Relaxed surfaces of Pr2Rh2Cu (Cmce)

Miller indices refer to the conventional cell with roughly a = 5.8 Å, b = 9.5 Å, c = 7.3 Å. A slab's termination, or an adsorbate's site, needn't be the most stable one. Unless it was free, the lattice is the bulk crystal's, which may come from another functional.

A (131) slab (8 Cu, 16 Pr and 16 Rh atoms), relaxed in PBEsol:
40
Lattice="9.2503 0 0 4.1048 8.4089 0 0 0 24.9668" pbc="T T F"
Rh 6.959 2.402 8.175
Pr 5.292 7.271 8.225
Rh 2.886 1.043 8.302
Pr 10.481 6.18 8.323
Pr 4.379 3.555 8.684
Cu 7.243 4.78 8.784
Cu 5.348 0.647 8.862
Pr 9.721 2.396 8.862
Rh 7.777 0.007 9.161
Rh 7.955 7.123 9.454
Rh 3.631 6.007 10.174
Rh 9.004 4.827 10.6
Pr 7.013 2.453 10.92
Pr 3.095 1.088 11.043
Cu 2.12 4.168 10.99
Cu 4.137 8.338 11.156
Pr 6.328 6.01 11.51
Pr 10.218 7.373 11.465
Rh 4.512 3.694 11.635
Rh 9.803 2.327 11.849
Rh 5.339 1.278 13.118
Rh 5.484 8.321 13.332
Pr 9.029 4.641 13.502
Pr 3.668 6.004 13.457
Cu 5.859 3.676 13.811
Pr 2.797 2.517 13.924
Pr 8.129 1.152 14.047
Cu 7.877 7.846 13.977
Rh 10.243 7.187 14.367
Rh 6.365 6.007 14.793
Rh 11.292 4.891 15.513
Rh 7.365 3.598 15.806
Pr 5.421 1.209 16.104
Cu 9.794 2.959 16.105
Cu 12.004 7.234 16.183
Pr 1.513 0.051 16.283
Pr 8.766 5.834 16.644
Rh 3.005 2.563 16.665
Pr 4.704 4.743 16.742
Rh 8.183 1.203 16.792

A (021) slab (12 Cu, 24 Pr and 24 Rh atoms), relaxed in PBEsol:
60
Lattice="9.2503 0 0 3.5739 10.93 0 0 0 27.5886" pbc="T T F"
Cu 8.817 0.148 8.223
Pr 4.975 4.397 8.324
Pr 6.663 9.936 8.305
Pr 8.869 3.17 8.692
Pr 10.602 8.619 8.697
Rh 1.47 1.067 9.634
Rh 4.112 9.209 9.631
Rh 2.367 3.772 9.702
Rh 3.231 6.492 9.702
Cu 3.881 1.757 9.806
Cu 5.636 7.225 9.813
Rh 6.311 2.411 9.892
Rh 7.182 5.251 9.924
Rh 8.04 7.93 9.927
Rh 9.013 10.718 9.899
Pr 9.978 5.816 10.906
Pr 8.193 0.344 10.985
Pr 4.556 4.564 11.546
Pr 6.319 10.028 11.522
Cu 7.656 3.534 11.722
Cu 9.429 9.027 11.735
Pr 1.595 2.531 12.132
Pr 3.361 7.948 12.128
Pr 5.427 1.246 12.619
Pr 7.224 6.718 12.612
Rh 8.192 1.879 13.587
Rh 9.083 4.581 13.552
Rh 9.983 7.33 13.554
Rh 10.862 10.04 13.589
Cu 2.268 5.308 13.794
Cu 4.055 10.773 13.794
Rh 2.923 0.575 14
Rh 3.803 3.285 14.034
Rh 4.703 6.034 14.037
Rh 5.594 8.737 14.001
Pr 6.562 3.898 14.976
Pr 8.359 9.369 14.97
Pr 1.174 2.668 15.461
Pr 2.94 8.085 15.457
Cu 4.356 1.589 15.853
Cu 6.13 7.082 15.866
Pr 9.229 6.052 16.042
Pr 7.467 0.587 16.066
Pr 5.593 10.272 16.604
Pr 3.808 4.8 16.683
Rh 5.745 2.686 17.662
Rh 6.604 5.364 17.665
Rh 7.475 8.205 17.696
Rh 8.346 10.828 17.69
Cu 8.15 3.391 17.775
Cu 9.905 8.858 17.783
Rh 10.554 4.124 17.887
Rh 11.419 6.843 17.887
Rh 9.674 1.407 17.958
Rh 12.316 9.548 17.955
Pr 3.184 1.997 18.892
Pr 4.917 7.445 18.897
Pr 7.122 0.68 19.284
Pr 8.811 6.218 19.265
Cu 4.969 10.468 19.366

A (010) slab (6 Cu, 12 Pr and 12 Rh atoms), relaxed in PBEsol:
30
Lattice="5.7497 0 0 0 7.3824 0 0 0 28.134" pbc="T T F"
Pr 0 0.494 7.834
Pr 2.875 3.198 7.834
Rh 1.437 5.537 8.567
Rh 4.312 5.537 8.567
Cu 2.875 0.043 9.264
Cu 0 3.648 9.264
Rh 1.437 1.846 10.173
Rh 4.312 1.846 10.173
Pr 2.875 4.45 10.874
Pr 0 6.624 10.874
Pr 2.875 0.734 12.523
Pr 0 2.958 12.523
Rh 1.437 5.537 13.164
Rh 4.312 5.537 13.164
Cu 0 0 14.067
Cu 2.875 3.691 14.067
Rh 1.437 1.846 14.97
Rh 4.312 1.846 14.97
Pr 0 4.425 15.611
Pr 2.875 6.649 15.611
Pr 0 0.759 17.26
Pr 2.875 2.933 17.26
Rh 1.437 5.537 17.961
Rh 4.312 5.537 17.961
Cu 0 3.734 18.87
Cu 2.875 7.34 18.87
Rh 1.437 1.846 19.567
Rh 4.312 1.846 19.567
Pr 2.875 4.185 20.3
Pr 0 6.889 20.3

A (110) slab (12 Cu, 24 Pr and 24 Rh atoms), relaxed in PBEsol:
60
Lattice="7.3824 0 0 0 11.1477 0 0 0 30.3378" pbc="T T F"
Cu 3.672 1.642 8.079
Pr 6.614 2.628 8.548
Pr 6.646 8.168 8.599
Rh 5.34 11.129 8.814
Rh 5.266 5.645 8.858
Pr 2.819 4.37 9.31
Pr 2.828 9.91 9.324
Rh 1.72 1.679 9.569
Rh 1.786 7.249 9.585
Cu 7.338 5.583 10.258
Cu 7.345 11.125 10.269
Rh 5.517 3.965 10.919
Rh 5.524 9.511 10.938
Pr 4.343 1.343 11.045
Pr 4.322 6.923 11.08
Rh 1.852 0.063 11.941
Pr 0.685 2.812 11.893
Pr 0.707 8.377 11.904
Rh 1.822 5.62 11.962
Cu 3.685 4.09 12.661
Cu 3.692 9.672 12.674
Rh 5.517 2.533 13.463
Pr 6.644 5.384 13.482
Rh 5.515 8.106 13.48
Pr 6.655 10.961 13.483
Pr 2.955 1.316 14.392
Rh 1.849 4.188 14.425
Pr 2.953 6.88 14.406
Rh 1.845 9.769 14.421
Cu 0 2.608 15.169
Cu 0 8.182 15.169
Rh 5.533 1.029 15.913
Pr 4.427 3.901 15.946
Rh 5.537 6.595 15.916
Pr 4.429 9.484 15.932
Rh 1.866 2.683 16.875
Pr 0.727 5.403 16.855
Rh 1.867 8.258 16.858
Pr 0.738 10.98 16.856
Cu 3.697 1.127 17.676
Cu 3.691 6.692 17.664
Pr 6.697 2.405 18.445
Rh 5.531 5.154 18.397
Pr 6.676 7.987 18.434
Rh 5.561 10.745 18.376
Pr 3.039 3.874 19.292
Pr 3.06 9.442 19.258
Rh 1.865 1.252 19.419
Rh 1.858 6.854 19.4
Cu 0.037 5.239 20.068
Cu 0.044 10.781 20.079
Rh 5.663 3.538 20.769
Rh 5.596 9.115 20.753
Pr 4.563 0.846 21.028
Pr 4.554 6.454 21.014
Rh 2.042 5.235 21.524
Rh 2.116 10.719 21.48
Pr 0.736 8.196 21.739
Pr 0.768 2.588 21.789
Cu 3.711 3.575 22.259

A (130) slab (8 Cu, 16 Pr and 16 Rh atoms), relaxed in PBEsol:
40
Lattice="7.3824 0 0 0 9.8583 0 0 0 25.614" pbc="T T F"
Pr 4.363 5.838 7.951
Pr 2.826 9.469 7.979
Rh 5.276 0.682 8.115
Cu 3.863 2.713 8.23
Rh 1.971 4.353 8.299
Pr 6.774 3.092 9.133
Rh 5.451 8.125 9.186
Pr 0.696 6.635 9.331
Cu 7.33 -0.001 9.405
Rh 1.884 1.751 9.521
Rh 5.584 5.54 10.49
Pr 4.412 0.744 10.744
Cu 3.696 7.303 10.71
Pr 2.996 4.156 10.834
Rh 1.855 9.032 10.829
Rh 5.607 3.092 11.928
Cu 0.064 4.786 12.046
Pr 6.619 8.07 11.995
Pr 0.75 1.578 12.172
Rh 1.807 6.583 12.198
Rh 5.499 0.559 13.416
Pr 4.441 5.563 13.442
Cu 3.755 2.356 13.568
Pr 2.928 8.929 13.619
Rh 1.916 4.05 13.686
Pr 6.687 2.985 14.78
Rh 5.546 7.967 14.785
Pr 0.721 6.397 14.87
Cu 0.005 9.697 14.904
Rh 1.892 1.601 15.124
Rh 5.575 5.39 16.093
Cu 3.639 7.142 16.208
Pr 4.387 0.506 16.283
Rh 1.759 8.875 16.428
Pr 3.082 4.05 16.481
Rh 5.662 2.788 17.315
Cu 0.172 4.428 17.384
Rh 1.585 6.459 17.499
Pr 6.517 7.531 17.635
Pr 0.672 1.303 17.663

A (112) slab (16 Cu, 32 Pr and 32 Rh atoms), relaxed in PBEsol:
80
Lattice="5.5738 0 0 -0.7147 24.6218 0 0 0 27.3756" pbc="T T F"
Cu 4.728 24.589 7.896
Rh 2.362 8.716 8.433
Rh 2.014 21.019 8.402
Pr 1.546 6.136 8.791
Pr 1.193 18.429 8.776
Rh 3.997 1.676 9.083
Pr 5.192 9.229 9.101
Rh 3.584 13.965 9.132
Pr 4.844 21.531 9.058
Pr 1.941 23.743 9.324
Cu 3.963 4.143 9.422
Pr 2.27 11.442 9.356
Cu 3.598 16.447 9.412
Pr 1.27 2.444 9.65
Pr 0.908 14.763 9.693
Rh 4.235 6.641 9.803
Rh 3.859 18.948 9.805
Rh 5.071 11.942 10.232
Rh 4.733 24.251 10.307
Cu 2.6 8.298 10.817
Cu 2.204 20.607 10.792
Rh 0.218 4.767 11.091
Rh -0.162 17.081 11.093
Rh 1.034 10.033 11.746
Rh 0.647 22.34 11.733
Pr 4.252 1.989 11.819
Pr 3.869 14.312 11.812
Pr 2.844 5.333 12.11
Cu 1.079 12.539 12.124
Pr 2.464 17.65 12.11
Cu 1.457 0.221 12.158
Pr -0.119 7.462 12.347
Pr -0.504 19.777 12.328
Rh 1.518 2.713 12.602
Pr 3.906 10.739 12.608
Rh 1.145 15.025 12.624
Pr 3.527 23.035 12.639
Rh 2.604 8.144 13.307
Rh 2.224 20.433 13.286
Cu 0.012 4.424 13.688
Cu -0.369 16.741 13.688
Rh 2.993 0.732 14.09
Rh 2.612 13.021 14.068
Pr 0.975 22.752 14.737
Rh 4.072 6.139 14.752
Pr 1.31 10.426 14.768
Rh 3.698 18.452 14.774
Pr 0.147 1.387 15.048
Pr -0.239 13.703 15.029
Cu 3.76 20.944 15.217
Pr 2.753 3.515 15.265
Cu 4.137 8.626 15.251
Pr 2.372 15.832 15.266
Pr 1.348 6.853 15.564
Rh 4.183 11.132 15.629
Pr 0.964 19.176 15.557
Rh 3.855 23.447 15.643
Rh 5.378 4.083 16.283
Rh 4.998 16.398 16.285
Cu 3.013 0.557 16.583
Cu 2.617 12.867 16.558
Rh 0.145 9.223 17.144
Rh -0.232 21.536 17.068
Rh 1.358 2.216 17.57
Rh 0.982 14.524 17.573
Pr 4.309 6.402 17.683
Pr 3.946 18.721 17.725
Cu 1.618 4.718 17.963
Pr 2.946 9.723 18.02
Cu 1.254 17.022 17.953
Pr 2.561 22.044 18.051
Rh 1.633 7.199 18.244
Pr 0.025 11.936 18.274
Rh 1.22 19.489 18.292
Pr -0.342 24.256 18.318
Pr 4.023 2.735 18.599
Pr 3.671 15.028 18.585
Rh 2.854 12.448 18.943
Rh 3.203 0.146 18.973
Cu -0.226 21.198 19.479

A (011) slab (16 Cu, 32 Pr and 32 Rh atoms), relaxed in PBEsol:
80
Lattice="11.4995 0 0 0 12.0711 0 0 0 27.2417" pbc="T T F"
Pr 5.82 2.152 8.224
Pr 11.429 2.152 8.224
Cu 2.875 2.356 8.241
Cu 8.625 9.729 8.238
Rh 1.537 0.045 8.947
Rh 4.213 0.045 8.947
Rh 7.226 11.739 8.9
Rh 10.023 11.739 8.9
Pr 2.875 6.518 9.094
Pr 0.032 9.463 9.149
Pr 5.718 9.463 9.149
Pr 8.625 6.853 9.217
Rh 1.465 4.121 9.749
Rh 4.284 4.121 9.749
Rh 7.203 4.122 9.827
Rh 10.046 4.122 9.827
Pr 8.625 1.644 10.464
Cu 0.022 6.066 10.51
Cu 5.728 6.066 10.51
Pr 2.875 1.727 10.841
Cu 5.769 0.005 10.879
Cu 11.48 0.005 10.879
Pr 2.875 10.457 11.061
Pr 8.625 10.433 11.167
Rh 1.439 7.962 11.362
Rh 4.311 7.962 11.362
Rh 7.148 7.949 11.47
Rh 10.101 7.949 11.47
Pr 5.808 3.051 12.064
Pr 11.442 3.051 12.064
Pr 2.875 5.314 12.147
Pr 8.625 5.339 12.096
Rh 1.413 0.239 12.931
Rh 4.336 0.239 12.931
Rh 7.195 0.379 12.929
Rh 10.054 0.379 12.929
Pr 0.02 9.892 13.32
Pr 5.73 9.892 13.32
Cu 8.625 2.375 13.447
Cu 2.875 8.295 13.568
Cu 8.625 8.291 13.674
Cu 2.875 2.14 13.795
Pr 5.769 6.694 13.922
Pr 11.48 6.694 13.922
Rh 1.445 4.136 14.313
Rh 4.304 4.136 14.313
Rh 7.163 4.276 14.311
Rh 10.086 4.276 14.311
Pr 2.875 11.247 15.146
Pr 8.625 11.272 15.095
Pr 0.058 1.464 15.178
Pr 5.692 1.464 15.178
Rh 1.399 8.637 15.772
Rh 4.351 8.637 15.772
Rh 7.189 8.624 15.88
Rh 10.06 8.624 15.88
Pr 2.875 6.153 16.075
Pr 8.625 6.129 16.18
Pr 8.625 2.788 16.401
Cu 0.019 4.51 16.362
Cu 5.731 4.51 16.362
Cu 5.771 10.52 16.732
Cu 11.478 10.52 16.732
Pr 2.875 2.87 16.778
Rh 1.454 0.393 17.415
Rh 4.296 0.393 17.415
Rh 7.215 0.394 17.493
Rh 10.034 0.394 17.493
Pr 2.875 9.733 18.024
Pr 5.782 7.123 18.093
Pr 11.467 7.123 18.093
Pr 8.625 10.068 18.147
Rh 7.287 4.47 18.295
Rh 9.962 4.47 18.295
Rh 1.476 4.847 18.342
Rh 4.273 4.847 18.342
Cu 8.625 2.159 19.001
Pr 0.07 2.363 19.018
Pr 5.679 2.363 19.018
Cu 2.875 6.857 19.004
